Relaxed surfaces of CuBr (P4/nmm)

Miller indices refer to the conventional cell with roughly a = 3.9 Å, c = 6.0 Å. A slab's termination, or an adsorbate's site, needn't be the most stable one. Unless it was free, the lattice is the bulk crystal's, which may come from another functional.

A (001) slab (6 Br and 6 Cu atoms), relaxed in r2SCAN+rVV10:
12
Lattice="3.8436 0 0 0 3.8436 0 0 0 29.1731" pbc="T T F"
Br 0.961 0.961 7.158
Cu 2.883 0.961 8.757
Cu 0.961 2.883 8.757
Br 2.883 2.883 10.348
Br 0.961 0.961 12.994
Cu 2.883 0.961 14.587
Cu 0.961 2.883 14.587
Br 2.883 2.883 16.179
Br 0.961 0.961 18.825
Cu 2.883 0.961 20.416
Cu 0.961 2.883 20.416
Br 2.883 2.883 22.015

A (103) slab (14 Br and 14 Cu atoms), relaxed in r2SCAN+rVV10:
28
Lattice="3.8436 0 0 0 12.9455 0 0 0 26.6566" pbc="T T F"
Br 2.883 12.303 7.083
Cu 2.883 1.393 8.377
Cu 0.961 12.79 8.625
Br 2.883 8.909 8.878
Br 0.961 2.601 8.953
Cu 2.883 11.318 9.48
Cu 0.961 9.602 10.311
Br 2.883 5.481 10.579
Br 0.961 12.036 10.927
Cu 2.883 7.87 11.19
Cu 0.961 6.151 12.03
Br 2.883 2.068 12.335
Br 0.961 8.622 12.584
Cu 2.883 4.497 12.889
Cu 0.961 2.779 13.768
Br 2.883 11.6 14.073
Br 0.961 5.209 14.322
Cu 2.883 1.125 14.626
Cu 0.961 12.352 15.466
Br 2.883 8.186 15.729
Br 0.961 1.796 16.077
Cu 2.883 10.62 16.345
Cu 0.961 8.904 17.176
Br 2.883 4.675 17.703
Br 0.961 11.313 17.778
Cu 2.883 7.431 18.032
Cu 0.961 5.883 18.28
Br 0.961 7.919 19.574

A (113) slab (14 Br and 14 Cu atoms), relaxed in r2SCAN+rVV10 with the first 10 atoms held:
28
Lattice="5.4356 0 0 2.7178 10.0552 0 0 0 24.7393" pbc="T T F"
Cu 4.077 6.888 10.779
Cu 6.795 6.888 10.779
Br 2.718 8.945 11.307
Br 5.436 2.627 11.842
Cu 1.359 4.684 12.37
Cu 4.077 4.684 12.37
Br 5.436 6.741 12.898
Br 2.718 0.423 13.432
Cu 1.359 2.48 13.96
Cu 4.077 2.48 13.96
Br 2.785 9.243 6.83
Br 5.696 3.381 7.661
Cu 0.714 1.072 8.154
Cu 6.704 9.716 8.611
Br 5.517 7.331 8.737
Cu 4.083 2.301 8.798
Cu 3.492 8.728 9.084
Br 2.51 1.047 9.842
Br 2.747 4.868 10.267
Br 2.747 4.499 14.473
Br 2.51 8.321 14.897
Cu 3.492 0.64 15.656
Cu 4.083 7.067 15.941
Br 5.517 2.036 16.002
Cu 3.986 9.707 16.128
Cu 6.15 8.296 16.585
Br 5.696 5.986 17.078
Br 2.785 0.125 17.91

A (102) slab (14 Br and 14 Cu atoms), relaxed in r2SCAN+rVV10:
28
Lattice="3.8436 0 0 0 9.6809 0 0 0 29.5815" pbc="T T F"
Br 2.883 0.309 7.1
Cu 2.883 2.536 8.017
Br 0.961 3.831 8.36
Cu 0.961 1.051 8.53
Br 2.883 6.969 9.446
Cu 2.883 9.438 9.641
Cu 0.961 7.885 10.742
Br 0.961 0.72 10.934
Br 2.883 3.883 11.747
Cu 2.883 6.364 11.88
Cu 0.961 4.832 13.014
Br 0.961 7.334 13.16
Br 2.883 0.847 14.126
Cu 2.883 3.341 14.179
Cu 0.961 1.811 15.403
Br 0.961 4.304 15.455
Br 2.883 7.499 16.421
Cu 2.883 0.319 16.568
Cu 0.961 8.468 17.701
Br 0.961 1.268 17.834
Br 2.883 4.432 18.648
Cu 2.883 6.947 18.84
Cu 0.961 5.395 19.94
Br 0.961 7.864 20.136
Cu 2.883 4.1 21.051
Br 2.883 1.32 21.221
Cu 0.961 2.615 21.565
Br 0.961 4.843 22.482

A (001) slab (8 Br and 8 Cu atoms), relaxed in r2SCAN+rVV10 with the first 6 atoms held:
16
Lattice="3.8436 0 0 0 3.8436 0 0 0 35.0576" pbc="T T F"
Cu 2.883 0.961 14.587
Cu 0.961 2.883 14.587
Br 2.883 2.883 16.218
Br 0.961 0.961 18.839
Cu 2.883 0.961 20.471
Cu 0.961 2.883 20.471
Br 0.961 0.961 7.182
Cu 2.883 0.961 8.783
Cu 0.961 2.883 8.783
Br 2.883 2.883 10.37
Br 0.961 0.961 13.007
Br 2.883 2.883 22.051
Br 0.961 0.961 24.687
Cu 2.883 0.961 26.274
Cu 0.961 2.883 26.274
Br 2.883 2.883 27.876
